Relaxed structures: amorphous Hf59Nb26Ge15 oxide

A learned potential made each cell by melting and quenching, and DFT then relaxed it at 0 K.

A cell of the glass, with its volume free (Ge5Hf19Nb8O68), relaxed in r2SCAN+rVV10:
100
Lattice="10.8797 0 0 0 10.8797 0 0 0 10.8797" pbc="T T T"
O 3.824 7.91 0.213
O 1.155 9.339 0.184
O 5.901 6.427 0.308
O 2.473 3.799 0.431
O 8.576 5.833 0.354
O 9.735 0.059 0.545
O 4.378 1.81 0.667
O 6.58 3.752 0.764
O 6.907 0.883 0.854
O 0.635 2.086 0.873
Nb 10.265 6.218 1.072
O 8.9 2.364 1.189
Nb 5.303 10.864 1.312
Nb 2.586 1.733 1.432
O 1.433 6.836 1.402
O 0.016 4.634 1.746
Hf 4.869 7.403 1.808
O 1.281 0.18 1.913
O 10.091 7.997 1.999
O 5.751 9.224 2.02
Hf 2.112 4.894 2.19
Hf 1.126 8.954 2.213
Hf 10.16 1.144 2.323
O 3.639 0.259 2.439
Hf 7.228 2.463 2.411
O 3.886 5.716 2.555
O 3.159 8.486 2.639
O 2.823 2.939 2.923
O 6.29 6.545 3.065
O 5.575 3.527 3.229
O 9.258 6.028 3.233
O 8.364 0.887 3.332
O 5.903 0.954 3.339
O 10.38 10.144 3.261
O 8.325 3.537 3.603
Ge 9.131 7.728 3.565
O 7.859 8.848 3.8
O 0.072 2.314 3.893
O 1.245 5.125 3.999
Nb 5.374 5.307 4.024
Hf 10.034 4.297 4.132
Hf 3.466 9.812 4.105
O 1.527 9.309 4.247
Hf 4.618 2.15 4.462
Hf 7.325 10.595 4.57
O 5.434 9.362 4.697
O 3.09 0.832 4.925
Ge 10.661 9.672 4.948
O 10.2 7.966 4.964
O 3.977 6.161 5.135
Hf 1.276 1.752 5.414
O 6.492 5.647 5.54
O 4.703 3.762 5.569
O 9.132 10.523 5.722
O 6.138 1.283 5.795
Hf 2.232 5.318 5.824
O 2.149 3.344 5.851
O 9.896 4.175 6.036
O 3.462 8.993 6.11
Ge 5.217 8.656 6.324
O 0.716 10.483 6.262
O 0.802 6.258 6.707
O 6.64 9.613 6.899
O 0.123 1.966 6.993
Nb 5.329 5.095 6.986
O 8.531 1.898 7.289
Ge 6.782 1.97 7.301
O 6.509 3.669 7.345
O 5.343 7.223 7.309
O 3.454 5.087 7.511
Hf 9.98 0.353 7.561
O 9.116 8.364 7.727
Hf 2.267 9.634 7.67
O 3.393 0.346 7.891
Hf 9.8 3.541 7.973
Hf 10.4 6.87 8.074
Ge 7.675 9.149 8.319
O 9.159 5.384 8.393
O 1.036 8.184 8.472
O 0.842 4.03 8.722
O 0.686 10.619 8.745
O 3.451 8.52 8.809
O 6.29 1.335 8.877
O 5.869 5.424 8.936
O 8.449 10.62 8.918
O 3.885 3.018 8.971
Hf 4.288 1.111 9.441
O 10.145 1.645 9.4
Nb 2.563 4.216 9.398
Hf 5.013 7.292 9.506
O 6.693 8.373 9.476
O 8.153 3.368 9.572
O 3.053 5.973 9.784
O 0.057 6.596 10.16
Hf 1.967 7.681 10.2
Hf 8.294 1.439 10.318
O 2.383 0.982 10.385
Nb 7.149 4.88 10.393
Nb 0.529 0.408 10.538
O 4.855 10.338 10.501

A cell of the glass, with its volume free (Ge5Hf19Nb8O68), relaxed in r2SCAN+rVV10:
100
Lattice="10.8001 0 0 0 10.8001 0 0 0 10.8001" pbc="T T T"
O 2.293 9.099 0.036
O 3.298 1.563 0.054
Hf 2.264 6.979 0.104
O 9.506 3.459 0.179
O 10.753 10.376 0.312
O 0.187 7.727 0.621
Hf 9.978 1.501 0.672
Hf 2.087 3.204 0.697
O 4.19 6.881 0.789
Hf 3.695 10.484 0.755
O 1.381 5.211 0.927
O 6.573 5.184 0.98
O 3.859 4.304 1.104
O 5.703 10.789 1.137
Nb 6.99 9.208 1.531
O 8.314 1.119 1.661
O 0.635 2.291 1.801
O 9.008 5.677 1.821
O 8.712 9.08 1.802
Hf 0.702 9.338 1.948
O 2.166 0.013 2.038
O 5.67 2.729 2.132
Hf 0.106 6.146 2.203
O 2.08 7.594 2.181
O 6.247 7.641 2.248
O 2.888 2.716 2.595
Hf 6.696 1.246 2.788
Ge 4.414 3.736 2.752
Hf 7.213 5.855 2.788
Hf 4.077 7.352 2.776
O 4.107 9.417 2.8
O 5.084 5.511 3.213
O 10.742 10.682 3.246
O 10.633 7.888 3.322
O 6.543 10.081 3.395
Hf 1.505 1.393 3.533
O 7.225 4.243 3.861
O 0.522 5.337 4.013
O 10.516 2.241 4.208
O 3.009 6.335 4.244
O 7.929 1.732 4.416
O 7.93 7.096 4.41
Nb 4.828 10.049 4.536
O 5.302 1.131 4.565
O 4.486 3.593 4.557
O 2.972 0.352 4.719
Ge 9.499 7.917 4.686
O 5.059 8.011 4.726
Hf 9.536 0.513 4.855
O 2.078 2.689 5.132
O 8.849 9.455 5.064
Ge 7.772 3.347 5.214
Hf 0.269 3.755 5.377
Hf 4.44 5.457 5.431
Hf 1.515 6.763 5.537
O 0.595 0.324 5.716
Hf 3.885 2.1 5.843
O 9.176 4.148 5.759
O 10.43 7.23 5.941
O 1.961 8.707 5.895
Nb 6.751 7.871 6.019
O 6.337 9.789 6.013
O 6.124 6.102 6.175
O 6.68 3.076 6.544
O 4.045 10.251 6.537
O 1.231 5.081 6.626
Nb 1.997 10.397 6.605
O 8.961 0.817 6.805
O 3.217 6.435 6.832
O 3.832 3.988 6.867
O 8.177 7.632 7.23
O 0.124 2.745 7.257
O 2.645 1.426 7.561
O 5.874 8.217 7.923
O 5.122 1.698 7.966
Nb 2.629 4.957 8.025
Hf 5.447 10.143 7.975
Ge 8.895 0.059 8.345
O 1.136 10.094 8.327
Hf 7.119 2.455 8.37
O 7.139 0.294 8.596
O 8.629 3.898 8.632
Nb 10.514 3.262 8.917
O 9.374 9.27 8.915
Ge 3.646 1.662 9.047
O 0.985 4.652 9.083
O 1.213 7.441 9.105
Nb 7.559 7.533 9.074
O 6.488 6.028 9.334
O 9.228 1.434 9.414
O 3.419 3.518 9.381
O 3.442 6.01 9.419
O 4.111 10.577 9.424
Nb 0.424 8.989 9.666
O 6.346 3.495 9.852
O 8.923 6.554 9.889
O 0.829 2.215 10.088
Hf 4.993 5.019 10.428
O 6.944 8.766 10.388
Hf 8.129 4.807 10.52

A cell of the glass, with its volume free (Ge5Hf18Nb8O66), relaxed in r2SCAN+rVV10:
97
Lattice="10.586 0 0 0 10.586 0 0 0 10.586" pbc="T T T"
O 1.287 0.683 0.038
O 9.564 4.506 0
Hf 2.855 7.664 0.133
O 6.428 9.114 0.339
O 7.432 3.35 0.424
O 2.686 5.448 0.425
O 4.787 6.742 0.37
O 0.768 7.008 0.476
O 9.566 1.551 0.609
Nb 0.676 5.054 0.697
O 8.001 6.606 0.678
O 3.689 9.413 0.828
O 1.414 3.212 0.856
O 4.75 3.763 0.904
Hf 9.486 7.846 1.249
O 5.638 0.966 1.832
Nb 4.201 2.097 1.815
Hf 8.128 4.761 1.857
Hf 0.521 1.402 2.012
Hf 4.456 5.547 1.999
O 8.444 9.273 2.173
O 10.307 5.228 2.268
O 2.996 7.362 2.288
O 2.707 1.102 2.351
Hf 6.349 9.472 2.407
O 6.282 5.088 2.512
O 5.96 7.625 2.727
Hf 2.881 9.526 2.75
O 0.823 10.15 2.787
O 10.416 7.817 3.002
O 3.582 3.667 3.064
O 9.472 1.097 3.222
O 8.403 3.356 3.22
O 8.36 6.207 3.393
O 4.59 9.826 3.537
O 0.779 2.726 3.641
Hf 9.61 9.67 3.828
O 1.612 5.576 4.009
O 4.405 5.992 4.057
Ge 2.87 6.791 4.246
O 7.409 9.66 4.238
Hf 10.174 6.265 4.334
Hf 6.547 6.451 4.313
O 2.206 8.432 4.441
Nb 2.273 3.41 4.534
Nb 9.139 2.484 4.688
O 3.041 1.865 5.142
O 9.812 4.35 5.196
O 6.592 4.742 5.28
O 10.179 8.313 5.396
O 9.428 0.372 5.494
O 5.614 8.111 5.672
Ge 6.423 9.696 5.66
O 5.43 0.578 5.786
O 8.03 7.025 5.752
O 7.706 2.373 5.87
O 2.974 6.775 6.157
O 1.404 10.357 6.241
O 2.003 4.126 6.253
O 10.564 2.384 6.377
O 0.315 6.312 6.436
Hf 1.454 8.254 6.419
Hf 3.478 0.494 6.606
Ge 10.58 0.677 6.758
O 3.366 9.111 6.87
Hf 6.982 4.482 7.135
O 7.373 9.987 7.108
Hf 0.194 4.296 7.157
Nb 9.12 7.209 7.209
Nb 4.502 7.496 7.242
O 5.629 6.078 7.267
Hf 6.668 1.264 7.506
O 8.929 5.253 7.629
O 5.643 3.064 7.667
O 2.329 1.4 8.026
O 0.027 8.367 7.959
O 4.765 0.436 8.152
O 8.096 2.691 8.305
O 10.203 0.345 8.428
O 7.964 7.58 8.58
O 3.261 6.747 8.767
O 5.169 8.448 8.82
O 0.229 2.856 8.984
O 1.062 5.153 8.96
O 3.509 3.594 9.11
Ge 2.79 5.136 9.187
O 6.426 5.073 9.317
Ge 0.372 9.57 9.306
O 2.02 9.009 9.419
O 6.495 1.258 9.63
Nb 1.93 2.091 9.656
Hf 5.703 3.254 9.767
Nb 8.992 2.739 9.966
Hf 6.518 7.135 9.963
Hf 5.081 10.345 10.017
O 3.881 1.552 10.528
O 9.848 9.252 10.548

A cell of the glass, with its volume free (Ge4Hf19Nb8O66), relaxed in r2SCAN+rVV10:
97
Lattice="10.7878 0 0 0 10.7878 0 0 0 10.7878" pbc="T T T"
O 6.935 6.985 0.025
O 2.049 0.637 0.114
Hf 9.036 7.13 0.115
O 4.244 2.324 0.235
O 1.118 3.292 0.228
O 2.19 6.492 0.382
Hf 1.116 9.704 0.845
O 0.003 7.983 0.996
Nb 2.387 2.374 1.139
O 10.305 5.509 1.077
O 9.087 2.789 1.21
O 5.973 8.993 1.524
O 10.289 10.729 1.48
O 7.886 0.125 1.588
O 6.358 4.833 1.592
Ge 0.877 6.495 1.565
Nb 6.378 6.671 1.86
O 3.171 3.823 1.953
O 8.246 7.325 2.117
Hf 5.128 3.304 2.166
O 4.556 6.876 2.192
O 6.74 2.091 2.435
O 2.243 9.417 2.428
O 4.323 1.219 2.572
O 1.683 1.585 2.744
Ge 8.384 2.647 2.809
Hf 6.062 10.712 2.774
Ge 9.136 10.483 2.899
O 1.657 6.667 3.066
Hf 3.294 7.839 3.41
O 9.371 1.339 3.649
O 0.173 3.697 3.631
O 4.508 9.548 3.615
Hf 2.997 0.168 3.703
O 7.645 9.72 3.705
O 10.061 9.201 3.795
O 5.024 3.981 3.946
O 8.251 3.87 4.043
O 6.648 6.618 4.063
Hf 8.35 7.829 4.241
O 9.779 6.482 4.251
Nb 0.648 2.133 4.514
O 6.25 0.93 4.638
O 1.068 0.21 4.708
O 3.788 6.536 4.917
Hf 9.836 4.733 5.003
O 2.214 8.52 5.116
Hf 5.404 5.432 5.157
O 2.14 2.703 5.439
O 3.674 0.56 5.508
Hf 0.316 9.262 5.586
O 10.414 2.692 6.085
O 8.726 8.438 6.113
Nb 6.232 1.877 6.158
O 0.801 5.11 6.277
O 5.7 3.719 6.379
Hf 2.239 6.714 6.354
O 5.456 8.956 6.422
O 7.971 2.019 6.651
O 0.341 7.53 6.678
O 9.044 5.403 6.815
O 3.271 4.93 6.906
Hf 3.916 10.1 6.919
O 10.115 10.47 6.916
O 5.759 6.125 7.179
Hf 1.8 3.476 7.276
O 1.834 9.888 7.288
O 5.469 0.782 7.486
O 3.509 7.785 7.545
Hf 9.615 1.491 7.65
Ge 5.475 7.786 7.733
Nb 10.363 5.946 7.959
Hf 8.859 9.083 7.999
O 1.004 1.639 8.117
Hf 4.818 4.453 8.189
O 3.49 2.895 8.398
O 7.054 8.316 8.435
O 1.642 6.396 8.473
O 8.334 0.149 8.65
O 0.264 4.191 8.608
O 3.557 0.208 8.809
Nb 1.614 0.02 8.898
O 6.049 3.009 9.028
O 9.89 7.615 8.961
Nb 4.957 1.574 9.431
O 4.781 8.296 9.438
O 9.435 2.16 9.572
O 9.128 5.438 9.646
O 4.231 5.747 9.556
Nb 2.95 7.166 9.579
O 10.715 10.419 9.765
O 2.1 8.94 9.975
O 6.09 0.303 10.267
Hf 6.396 9.054 10.41
Hf 10.058 3.854 10.524
O 8.47 9.139 10.455
Hf 8.952 0.432 10.649

A cell of the glass, with its volume free (Ge5Hf18Nb8O66), relaxed in r2SCAN+rVV10:
97
Lattice="10.8462 0 0 0 10.8462 0 0 0 10.8462" pbc="T T T"
O 3.491 6.259 0.002
O 6.473 1.732 0.104
Nb 8.404 7.078 0.116
O 7.624 10.032 0.111
O 4.592 10.833 0.064
Hf 8.147 3.231 0.22
O 9.782 8.539 0.245
Hf 5.218 5.075 0.313
Hf 9.58 10.54 0.582
O 6.5 6.662 0.652
Ge 3.283 7.838 0.72
O 8.748 5.32 0.994
Nb 4.493 1.574 1.192
O 4.251 3.483 1.272
O 0.914 10.211 1.33
O 4.705 8.519 1.391
O 6.675 4.081 1.64
O 2.045 7.618 1.944
O 8.887 2.752 2.029
O 3.323 0.626 2.192
O 8.076 7.902 2.244
O 4.741 5.781 2.264
O 9.411 0.119 2.469
Hf 5.917 7.399 2.554
Ge 1.278 9.046 2.575
O 1.014 1.8 2.675
O 5.627 1.734 2.766
Hf 8.326 4.566 2.951
Hf 5.154 3.949 3.15
Hf 10.109 1.685 3.503
O 10.833 8.378 3.51
Ge 9.233 7.642 3.552
O 6.922 5.968 3.708
O 9.686 5.963 3.727
O 2.268 9.845 3.803
Hf 2.353 1.187 3.95
O 3.538 2.856 4.098
O 9.754 3.581 4.143
O 4.745 8.223 4.102
O 6.879 3.481 4.254
Hf 6.745 1.346 4.429
O 7.206 10.204 4.46
O 4.586 5.02 4.824
O 8.684 1.253 5.058
O 1.353 4.472 5.068
O 0.758 1.479 5.2
O 8.958 8.205 5.198
Nb 3.496 8.955 5.22
Nb 3.03 4.114 5.64
Nb 10.172 4.665 5.642
O 2.204 7.742 5.574
O 10.641 10.054 5.6
Hf 6.475 5.407 5.69
Nb 8.623 10.167 5.743
O 2.979 0.104 5.832
O 5.595 1.277 5.957
O 8.421 5.095 5.978
Hf 0.223 8.177 6.219
O 6.408 7.144 6.478
O 0.032 6.12 6.699
O 4.635 9.274 6.763
O 2.959 2.681 6.865
Hf 1.003 0.418 6.983
O 3.162 5.474 6.998
O 5.834 4.175 7.093
O 10.232 3.634 7.219
O 7.623 9.684 7.15
Hf 4.48 0.414 7.342
O 9.72 0.598 7.402
O 1.278 9.321 7.568
O 9.889 8.291 7.82
Hf 6.277 8.332 7.979
O 7.736 2.357 8.28
O 2.747 0.503 8.52
O 0.765 1.945 8.499
Ge 6.195 3.235 8.465
Nb 9.651 2.067 8.555
O 4.896 2.039 8.667
Hf 10.801 5.182 8.656
O 4.598 7.266 8.677
O 5.802 10.321 8.724
Nb 3.222 6.048 8.772
O 1.453 6.841 8.844
Hf 2.806 2.735 8.946
O 1.673 4.387 9.134
Hf 0.222 8.411 9.33
O 4.152 4.39 9.393
O 7.528 7.545 9.38
O 9.606 3.838 9.681
O 9.939 6.522 9.828
O 0.267 10.452 9.832
O 6.68 4.229 9.876
Ge 6.29 0.068 10.306
O 2.491 8.835 10.33
O 9.226 1.458 10.385
Hf 2.145 10.796 10.506
O 2.782 1.87 10.77

A cell of the glass, with its volume free (Ge5Hf18Nb8O66), relaxed in r2SCAN+rVV10:
97
Lattice="10.6412 0 0 0 10.6412 0 0 0 10.6412" pbc="T T T"
Hf 7.072 8.699 0.161
O 3.628 0.871 0.349
Nb 7.175 3.816 0.283
O 8.672 9.852 0.511
O 2.339 4.462 0.629
O 2.348 9.249 0.641
O 0.943 0.769 0.834
O 5.286 2.81 0.85
O 7.361 6.654 0.797
Ge 9.94 1.675 1.037
O 5.228 8.356 0.983
O 6.215 0.011 1.093
O 0.303 3.147 1.15
O 4.683 5.778 1.328
Hf 3.447 7.563 1.389
O 8.316 2.599 1.473
O 2.627 2.442 2.027
Hf 2.536 0.205 2.091
O 6.706 4.446 2.195
O 9.981 8.341 2.161
Nb 1.417 4.321 2.339
O 10.415 5.251 2.404
Nb 6.456 6.326 2.375
O 1.928 6.467 2.353
O 7.258 8.578 2.449
O 9.575 0.873 2.598
Hf 4.464 3.013 2.75
O 3.42 9.14 2.754
Hf 5.411 9.573 2.782
Nb 8.766 9.717 2.81
O 4.444 0.819 3.008
Nb 0.256 7.016 3.084
O 5.107 7.356 3.399
Hf 7.996 2.305 3.471
O 3.306 4.61 3.452
O 1.395 0.395 3.742
O 7.248 0.302 3.756
O 6.073 2.636 4.005
O 0.967 3.329 3.996
O 7.359 6.391 4.211
O 8.651 3.888 4.325
O 0.964 8.095 4.423
O 9.16 9.339 4.531
O 3.596 2.547 4.717
Nb 0.625 1.662 4.816
O 10.434 5.988 4.778
O 5.343 9.51 4.813
Hf 5.112 1.044 5.018
O 9.343 1.462 5.04
Nb 3.44 4.474 5.437
Hf 5.826 7.477 5.356
O 5.07 5.467 5.614
Hf 8.685 5.185 5.744
O 2.3 5.985 5.753
Ge 0.744 7.126 5.934
Hf 8.291 10.61 6.032
O 3.837 0.375 6.421
O 1.33 1.408 6.437
O 6.454 0.655 6.488
O 7.058 8.797 6.521
O 4.71 3.22 6.791
O 2.236 3.69 6.826
O 9.658 6.806 6.83
O 7.151 6.356 6.895
O 4.606 7.948 6.93
O 10.093 4.086 6.96
O 1.51 8.202 7.039
O 7.67 3.799 7.163
O 9.323 9.345 7.253
Ge 8.326 7.817 7.442
Hf 5.877 4.694 7.497
Hf 5.178 9.874 7.544
Hf 3.133 1.922 7.552
O 8.887 1.026 7.704
Ge 0.965 4.396 7.843
Hf 2.96 7.294 8.05
O 4.142 5.599 8.142
Hf 9.067 2.883 8.449
O 1.386 5.928 8.404
O 4.737 1.033 8.603
O 3.409 9.243 8.718
O 2.02 0.974 9.021
O 0.532 3.192 9.055
O 8.232 8.136 9.177
Hf 9.376 10.143 9.182
O 3.349 3.226 9.284
O 0.485 9.415 9.347
O 6.264 9.904 9.305
O 5.98 4.713 9.592
Ge 2.097 9.962 9.677
O 7.003 2.244 9.765
O 9.547 1.428 9.99
O 8.653 4.249 9.953
Hf 3.975 5.03 10.122
O 3.172 6.92 10.118
Nb 5.456 1.082 10.364
Hf 1.962 2.446 10.564
